Relaxed structures from a DFT study of interstitial F at the 30° Shockley partial in Si (Fd-3m)

They can include metastable forms and reference structures, such as a clean host or a free molecule. Learned potentials proposed many of the starting structures, and made any amorphous part.

The defect in the dipole's cell (FSi576, charge -1), relaxed in r2SCAN:
577
Lattice="20.5541 -18.8822 0.9265 19.5229 18.8822 -0.7957 0 0 15.3992" pbc="T T T"
Si 11.993 9.024 -0.313
Si 27.567 9.824 -0.269
Si 16.496 5.886 -0.155
Si 25.375 6.676 -0.191
Si 25.36 9.024 -0.191
Si 14.231 9.807 -0.2
Si 14.26 12.175 -0.178
Si 16.547 3.531 -0.09
Si 23.165 5.888 -0.139
Si 18.72 6.668 -0.131
Si 18.704 9.024 -0.142
Si 20.928 9.807 -0.14
Si 20.94 12.164 -0.106
Si 23.159 12.949 -0.133
Si 16.501 12.953 -0.113
Si 23.197 15.305 -0.062
Si 16.557 15.312 -0.034
Si 18.8 16.107 -0.01
Si 12.383 -0.415 0.149
Si 14.554 0.386 0.074
Si 30.338 -3.459 0.316
Si 12.43 -2.781 0.274
Si 28.081 -6.669 0.396
Si 10.291 -6.035 0.439
Si 10.29 -3.727 0.442
Si 30.31 -5.845 0.504
Si 8.051 -6.727 0.557
Si 5.881 -2.775 0.675
Si 32.587 -2.706 0.84
Si 5.956 -0.394 0.855
Si 3.791 0.408 0.946
Si 39.55 -0.407 1.072
Si 37.358 0.398 1.122
Si 4.069 2.763 1.169
Si 32.817 -0.368 1.274
Si 6.338 3.527 1.251
Si 6.382 5.892 1.327
Si 33.11 3.608 1.428
Si 33.133 5.948 1.477
Si 8.631 6.646 1.524
Si 30.898 2.877 1.635
Si 28.697 6.717 1.599
Si 28.689 9.056 1.628
Si 10.877 9.838 1.586
Si 9.19 -0.626 1.724
Si 10.952 2.69 1.683
Si 13.135 5.874 1.682
Si 26.498 5.905 1.724
Si 15.356 9.027 1.736
Si 24.25 9.802 1.744
Si 28.878 -2.554 1.841
Si 28.757 -0.234 1.819
Si 24.336 2.755 1.832
Si 13.175 3.513 1.764
Si 26.534 3.553 1.765
Si 19.836 5.882 1.801
Si 15.364 6.666 1.756
Si 22.053 6.668 1.788
Si 22.034 9.019 1.781
Si 17.588 9.809 1.781
Si 24.254 12.15 1.774
Si 17.608 12.168 1.813
Si 19.837 12.954 1.828
Si 24.457 0.402 1.917
Si 17.674 2.742 1.856
Si 19.889 3.528 1.857
Si 19.89 15.31 1.904
Si 22.115 16.107 1.887
Si 15.599 -0.404 2.046
Si 22.258 -0.397 1.966
Si 11.251 0.365 2.046
Si 17.802 0.391 2.002
Si 17.964 -16.115 2.097
Si 20.191 -15.32 2.082
Si 20.18 -3.537 2.117
Si 15.731 -2.756 2.136
Si 22.395 -2.749 2.118
Si 20.242 -12.963 2.156
Si 15.823 -12.158 2.206
Si 22.473 -12.18 2.175
Si 15.825 -9.809 2.233
Si 22.49 -9.821 2.205
Si 18.042 -9.027 2.199
Si 18.021 -6.675 2.187
Si 24.709 -6.683 2.229
Si 13.576 -5.907 2.249
Si 20.238 -5.891 2.178
Si 13.533 -3.555 2.2
Si 26.799 -3.543 2.177
Si 30.878 0.61 2.234
Si 11.389 -9.064 2.348
Si 24.724 -9.045 2.253
Si 26.945 -5.9 2.297
Si 9.174 -2.886 2.333
Si 29.202 -9.853 2.406
Si 11.379 -6.726 2.375
Si 31.46 -6.657 2.462
Si 6.944 -5.957 2.501
Si 6.965 -3.618 2.55
Si 33.707 -5.91 2.67
Si 7.26 0.362 2.704
Si 33.736 -3.549 2.751
Si 36.008 -2.771 2.825
Si 2.718 -0.406 2.864
Si 0.528 0.399 2.915
Si 36.285 -0.417 3.041
Si 34.117 0.381 3.133
Si 7.482 2.703 3.159
F 29.947 -2.747 3.282
Si 34.195 2.765 3.306
Si 32.027 6.716 3.421
Si 9.753 3.43 3.541
Si 29.787 3.714 3.53
Si 9.755 5.821 3.48
Si 29.786 6.024 3.535
Si 11.995 9.024 3.538
Si 11.989 6.644 3.581
Si 27.581 9.81 3.581
Si 14.315 2.731 3.728
Si 27.645 2.774 3.691
Si 16.49 5.881 3.695
Si 23.175 5.887 3.709
Si 18.715 6.666 3.719
Si 25.385 6.68 3.658
Si 18.704 9.023 3.706
Si 25.365 9.028 3.657
Si 14.232 9.808 3.652
Si 20.927 9.809 3.709
Si 14.26 12.177 3.683
Si 20.945 12.166 3.742
Si 16.5 12.954 3.744
Si 23.167 12.952 3.715
Si 27.676 0.401 3.807
Si 21.018 2.744 3.788
Si 16.539 3.524 3.762
Si 23.224 3.535 3.759
Si 16.553 15.313 3.825
Si 23.217 15.309 3.783
Si 18.792 16.107 3.842
Si 18.951 -0.397 3.918
Si 25.503 -0.387 3.888
Si 21.153 0.392 3.892
Si 21.278 -16.115 4
Si 16.882 -15.315 4.045
Si 23.521 -15.323 4.027
Si 19.059 -2.75 4.032
Si 14.444 0.383 3.954
Si 16.918 -12.958 4.113
Si 23.58 -12.964 4.103
Si 19.139 -12.173 4.09
Si 19.149 -9.816 4.12
Si 21.374 -9.035 4.127
Si 21.355 -6.678 4.111
Si 16.908 -5.894 4.113
Si 23.582 -5.898 4.139
Si 16.853 -3.542 4.059
Si 23.525 -3.542 4.066
Si 12.422 -2.777 4.131
Si 25.742 -2.728 4.11
Si 12.232 -0.432 4.054
Si 25.823 -12.191 4.169
Si 12.51 -9.834 4.244
Si 25.847 -9.824 4.192
Si 14.716 -9.03 4.168
Si 14.698 -6.681 4.162
Si 28.088 -9.046 4.307
Si 28.084 -6.663 4.264
Si 10.247 -5.915 4.296
Si 10.23 -3.554 4.306
Si 8.048 -6.726 4.408
Si 30.351 -5.928 4.392
Si 5.921 -2.794 4.517
Si 6.134 -0.432 4.642
Si 30.576 -3.616 4.73
Si 3.927 0.391 4.75
Si 30.925 0.601 4.692
Si 32.772 -2.748 4.764
Si 32.983 -0.392 5.044
Si 39.493 -0.407 4.96
Si 37.3 0.397 5.025
Si 4.087 2.754 5.008
Si 6.351 3.516 5.084
Si 6.39 5.884 5.168
Si 33.13 3.611 5.251
Si 33.139 5.95 5.322
Si 30.93 2.856 5.358
Si 8.636 6.641 5.369
Si 10.924 2.676 5.548
Si 13.126 5.864 5.535
Si 28.693 6.721 5.497
Si 28.688 9.059 5.501
Si 10.886 9.809 5.452
Si 13.159 3.497 5.617
Si 26.532 3.55 5.616
Si 19.838 5.883 5.648
Si 26.494 5.903 5.578
Si 15.358 6.657 5.606
Si 22.054 6.667 5.634
Si 15.356 9.019 5.586
Si 22.033 9.019 5.629
Si 17.588 9.804 5.63
Si 24.249 9.8 5.592
Si 24.25 12.148 5.628
Si 28.978 -0.363 5.658
Si 17.678 2.743 5.702
Si 24.334 2.751 5.69
Si 19.893 3.53 5.703
Si 17.614 12.163 5.662
Si 19.842 12.953 5.676
Si 19.898 15.31 5.748
Si 22.125 16.108 5.726
Si 22.242 -0.4 5.845
Si 17.825 0.392 5.824
Si 24.435 0.399 5.818
Si 20.184 -15.319 5.939
Si 15.631 -0.405 5.851
Si 17.955 -16.115 5.956
Si 20.239 -12.961 6.009
Si 22.47 -12.176 6.028
Si 18.019 -6.674 6.041
Si 20.236 -5.892 6.03
Si 13.539 -3.559 6.048
Si 20.177 -3.538 5.968
Si 15.736 -2.757 5.977
Si 22.392 -2.752 5.972
Si 11.096 0.346 5.995
Si 15.827 -12.156 6.052
Si 15.826 -9.807 6.084
Si 22.491 -9.817 6.055
Si 18.043 -9.027 6.05
Si 24.726 -9.038 6.105
Si 24.714 -6.676 6.08
Si 13.581 -5.911 6.091
Si 26.912 -3.524 6.065
Si 11.389 -9.068 6.173
Si 11.383 -6.731 6.175
Si 26.949 -5.888 6.162
Si 29.135 -2.678 6.25
Si 29.204 -9.859 6.26
Si 9.146 -2.873 6.311
Si 31.472 -6.697 6.369
Si 6.937 -5.96 6.355
Si 6.946 -3.623 6.429
Si 33.715 -5.918 6.542
Si 33.823 -3.556 6.69
Si 36.054 -2.765 6.714
Si 2.779 -0.405 6.661
Si 0.586 0.399 6.726
Si 7.094 0.391 6.657
Si 36.16 -0.396 6.942
Si 9.146 -0.621 6.967
Si 7.452 2.72 7.029
Si 33.952 0.43 7.05
Si 34.162 2.791 7.165
Si 9.748 5.824 7.336
Si 32.029 6.716 7.268
Si 9.736 3.438 7.398
Si 29.846 3.541 7.362
Si 29.829 5.904 7.375
Si 11.988 6.635 7.437
Si 12.001 9.01 7.4
Si 27.566 9.824 7.43
Si 27.653 2.766 7.529
Si 16.495 5.886 7.544
Si 25.375 6.674 7.507
Si 25.359 9.023 7.506
Si 14.238 9.797 7.506
Si 14.272 12.161 7.539
Si 27.838 0.419 7.602
Si 14.328 2.731 7.573
Si 21.01 2.743 7.639
Si 16.546 3.531 7.609
Si 23.217 3.535 7.609
Si 23.165 5.887 7.56
Si 18.719 6.668 7.568
Si 18.704 9.024 7.558
Si 20.927 9.808 7.559
Si 20.94 12.164 7.594
Si 16.511 12.948 7.593
Si 23.158 12.951 7.567
Si 23.195 15.306 7.638
Si 25.625 -0.395 7.71
Si 16.595 15.305 7.69
Si 18.825 16.107 7.699
Si 21.291 -16.115 7.843
Si 12.382 -0.415 7.847
Si 18.912 -0.399 7.777
Si 14.553 0.386 7.772
Si 21.114 0.39 7.75
Si 16.866 -15.315 7.9
Si 23.533 -15.325 7.868
Si 23.585 -12.966 7.946
Si 19.135 -12.174 7.942
Si 16.844 -3.54 7.911
Si 23.529 -3.537 7.912
Si 19.051 -2.751 7.882
Si 25.753 -2.741 7.948
Si 16.912 -12.958 7.965
Si 25.829 -12.198 8.014
Si 19.15 -9.817 7.971
Si 25.849 -9.829 8.04
Si 14.71 -9.034 8.018
Si 21.375 -9.033 7.977
Si 14.687 -6.685 8.014
Si 21.358 -6.676 7.96
Si 16.899 -5.893 7.964
Si 23.584 -5.894 7.989
Si 12.427 -2.782 7.972
Si 12.495 -9.819 8.094
Si 28.089 -6.668 8.114
Si 10.29 -6.035 8.137
Si 10.288 -3.727 8.141
Si 28.088 -9.047 8.157
Si 30.326 -5.85 8.229
Si 30.347 -3.459 8.205
Si 8.05 -6.726 8.255
Si 5.88 -2.775 8.375
Si 32.618 -2.713 8.555
Si 5.955 -0.395 8.554
Si 3.79 0.408 8.646
Si 39.555 -0.406 8.773
Si 37.365 0.402 8.827
Si 4.068 2.762 8.869
Si 32.827 -0.369 8.984
Si 6.337 3.526 8.951
Si 6.381 5.891 9.027
Si 33.113 3.611 9.13
Si 33.134 5.95 9.177
Si 8.63 6.643 9.224
Si 30.903 2.877 9.335
Si 28.697 6.717 9.295
Si 28.688 9.055 9.325
Si 10.879 9.829 9.291
Si 9.189 -0.626 9.423
Si 10.951 2.689 9.383
Si 13.137 5.87 9.386
Si 26.499 5.902 9.417
Si 15.359 9.023 9.443
Si 24.249 9.804 9.439
Si 24.339 2.749 9.53
Si 13.175 3.509 9.465
Si 26.537 3.549 9.458
Si 19.835 5.882 9.5
Si 15.366 6.662 9.458
Si 22.051 6.668 9.486
Si 22.034 9.02 9.48
Si 17.59 9.806 9.484
Si 17.612 12.164 9.52
Si 24.254 12.152 9.472
Si 19.84 12.952 9.532
Si 28.829 -0.375 9.609
Si 24.468 0.396 9.618
Si 17.673 2.743 9.554
Si 19.888 3.529 9.554
Si 19.901 15.309 9.615
Si 22.123 16.107 9.592
Si 15.597 -0.404 9.743
Si 22.265 -0.399 9.664
Si 11.25 0.364 9.745
Si 17.8 0.391 9.699
Si 17.967 -16.112 9.798
Si 20.194 -15.319 9.783
Si 20.178 -3.537 9.814
Si 15.728 -2.756 9.833
Si 22.393 -2.75 9.814
Si 20.244 -12.962 9.856
Si 15.824 -12.156 9.906
Si 22.474 -12.18 9.874
Si 15.826 -9.808 9.933
Si 22.491 -9.82 9.904
Si 18.042 -9.027 9.898
Si 18.02 -6.675 9.886
Si 24.711 -6.681 9.928
Si 13.575 -5.908 9.948
Si 20.237 -5.891 9.876
Si 13.531 -3.555 9.899
Si 26.898 -3.53 9.911
Si 30.888 0.617 9.944
Si 11.388 -9.064 10.047
Si 24.724 -9.043 9.953
Si 26.941 -5.89 10.007
Si 9.174 -2.886 10.033
Si 29.118 -2.697 10.018
Si 29.203 -9.858 10.109
Si 11.379 -6.726 10.073
Si 31.455 -6.672 10.181
Si 6.944 -5.957 10.2
Si 6.965 -3.618 10.25
Si 33.702 -5.909 10.371
Si 7.259 0.362 10.404
Si 33.755 -3.544 10.46
Si 36.022 -2.773 10.529
Si 2.72 -0.407 10.565
Si 0.53 0.4 10.618
Si 36.29 -0.416 10.743
Si 34.126 0.388 10.834
Si 7.482 2.702 10.858
Si 34.199 2.769 11.006
Si 32.026 6.719 11.12
Si 9.752 3.429 11.241
Si 29.785 3.72 11.224
Si 9.755 5.819 11.181
Si 29.785 6.029 11.232
Si 11.994 9.021 11.241
Si 11.99 6.642 11.283
Si 25.382 6.686 11.346
Si 27.581 9.81 11.278
Si 14.316 2.731 11.429
Si 27.642 2.782 11.383
Si 16.491 5.88 11.397
Si 23.173 5.889 11.405
Si 18.716 6.665 11.42
Si 18.705 9.021 11.409
Si 25.364 9.033 11.352
Si 14.23 9.811 11.353
Si 20.928 9.808 11.41
Si 14.253 12.18 11.382
Si 20.947 12.164 11.444
Si 16.495 12.954 11.445
Si 23.169 12.951 11.416
Si 27.681 0.416 11.494
Si 21.014 2.745 11.485
Si 16.54 3.523 11.462
Si 23.22 3.536 11.451
Si 16.55 15.313 11.53
Si 23.222 15.308 11.487
Si 18.79 16.107 11.547
Si 18.948 -0.396 11.614
Si 25.513 -0.394 11.586
Si 21.149 0.393 11.584
Si 21.279 -16.115 11.701
Si 16.884 -15.311 11.745
Si 23.522 -15.323 11.728
Si 19.053 -2.749 11.726
Si 14.444 0.382 11.654
Si 16.92 -12.956 11.813
Si 23.58 -12.964 11.802
Si 19.14 -12.172 11.789
Si 19.149 -9.816 11.82
Si 21.374 -9.034 11.826
Si 21.353 -6.678 11.81
Si 16.908 -5.893 11.812
Si 23.578 -5.898 11.836
Si 16.849 -3.542 11.757
Si 23.516 -3.542 11.759
Si 12.422 -2.777 11.83
Si 25.733 -2.74 11.789
Si 12.232 -0.432 11.754
Si 25.823 -12.191 11.869
Si 12.51 -9.832 11.944
Si 25.847 -9.824 11.891
Si 14.716 -9.029 11.867
Si 14.698 -6.681 11.861
Si 28.087 -9.043 12.006
Si 28.091 -6.665 11.953
Si 10.248 -5.915 11.995
Si 10.23 -3.554 12.006
Si 30.348 -3.459 11.963
Si 8.049 -6.725 12.107
Si 30.328 -5.845 12.06
Si 5.924 -2.794 12.22
Si 6.135 -0.432 12.343
Si 32.626 -2.731 12.37
Si 30.929 0.617 12.395
Si 3.928 0.391 12.451
Si 32.977 -0.399 12.725
Si 39.494 -0.407 12.662
Si 37.302 0.397 12.726
Si 4.087 2.755 12.709
Si 6.351 3.516 12.784
Si 33.129 3.617 12.948
Si 6.39 5.884 12.868
Si 33.14 5.954 13.021
Si 30.927 2.868 13.055
Si 8.635 6.643 13.068
Si 10.876 9.834 13.138
Si 10.924 2.676 13.249
Si 13.126 5.864 13.236
Si 28.693 6.725 13.194
Si 28.688 9.061 13.2
Si 28.967 -0.338 13.344
Si 13.159 3.497 13.319
Si 26.515 3.58 13.291
Si 19.839 5.882 13.348
Si 26.487 5.923 13.268
Si 15.358 6.659 13.306
Si 22.055 6.666 13.333
Si 15.354 9.022 13.286
Si 22.035 9.018 13.329
Si 17.587 9.804 13.33
Si 24.25 9.799 13.292
Si 24.251 12.146 13.328
Si 17.679 2.743 13.402
Si 24.326 2.758 13.384
Si 19.893 3.529 13.402
Si 17.611 12.164 13.361
Si 19.841 12.953 13.376
Si 19.896 15.31 13.45
Si 22.125 16.107 13.429
Si 22.23 -0.398 13.537
Si 17.825 0.392 13.522
Si 24.42 0.405 13.499
Si 20.184 -15.318 13.64
Si 15.632 -0.404 13.55
Si 17.955 -16.115 13.656
Si 20.239 -12.961 13.709
Si 22.469 -12.175 13.727
Si 18.043 -9.026 13.75
Si 18.018 -6.674 13.74
Si 20.235 -5.892 13.729
Si 13.54 -3.558 13.748
Si 20.166 -3.539 13.663
Si 26.9 -3.515 13.738
Si 15.737 -2.757 13.677
Si 22.374 -2.75 13.656
Si 11.097 0.346 13.695
Si 15.828 -12.154 13.751
Si 15.826 -9.806 13.783
Si 22.49 -9.816 13.755
Si 24.725 -9.037 13.803
Si 24.714 -6.674 13.775
Si 13.581 -5.91 13.791
Si 26.946 -5.881 13.845
Si 29.127 -2.672 13.762
Si 11.389 -9.066 13.873
Si 11.383 -6.73 13.875
Si 29.203 -9.858 13.954
Si 31.445 -6.667 14.023
Si 9.149 -2.874 14.012
Si 6.939 -5.961 14.055
Si 6.949 -3.624 14.13
Si 33.688 -5.901 14.227
Si 33.725 -3.532 14.317
Si 35.99 -2.765 14.387
Si 2.779 -0.405 14.362
Si 0.586 0.398 14.427
Si 7.096 0.392 14.358
Si 36.151 -0.4 14.635
Si 9.147 -0.621 14.668
Si 33.944 0.425 14.735
Si 7.453 2.722 14.729
Si 34.156 2.786 14.86
Si 9.748 5.827 15.034
Si 32.03 6.72 14.968
Si 9.737 3.44 15.098
Si 29.843 3.551 15.058
Si 29.83 5.912 15.075
Si 11.985 6.646 15.133
Si 27.782 0.5 15.226
Si 27.63 2.827 15.204
Si 14.329 2.732 15.274
Si 21.009 2.743 15.339
Si 23.214 3.537 15.307
Si 25.599 -0.374 15.396
Si 21.112 0.39 15.448
Si 21.291 -16.116 15.544
Si 18.91 -0.399 15.477
Si 16.861 -15.316 15.599
Si 23.533 -15.325 15.568
Si 23.585 -12.966 15.646
Si 19.134 -12.174 15.641
Si 16.845 -3.54 15.612
Si 23.498 -3.536 15.596
Si 19.052 -2.751 15.583
Si 25.709 -2.727 15.599
Si 16.91 -12.959 15.665
Si 25.828 -12.198 15.713
Si 19.149 -9.817 15.67
Si 25.847 -9.828 15.737
Si 14.711 -9.033 15.718
Si 21.374 -9.034 15.676
Si 14.688 -6.683 15.715
Si 21.358 -6.677 15.66
Si 16.899 -5.893 15.665
Si 23.584 -5.893 15.684
Si 12.496 -9.816 15.794
Si 28.086 -9.047 15.852
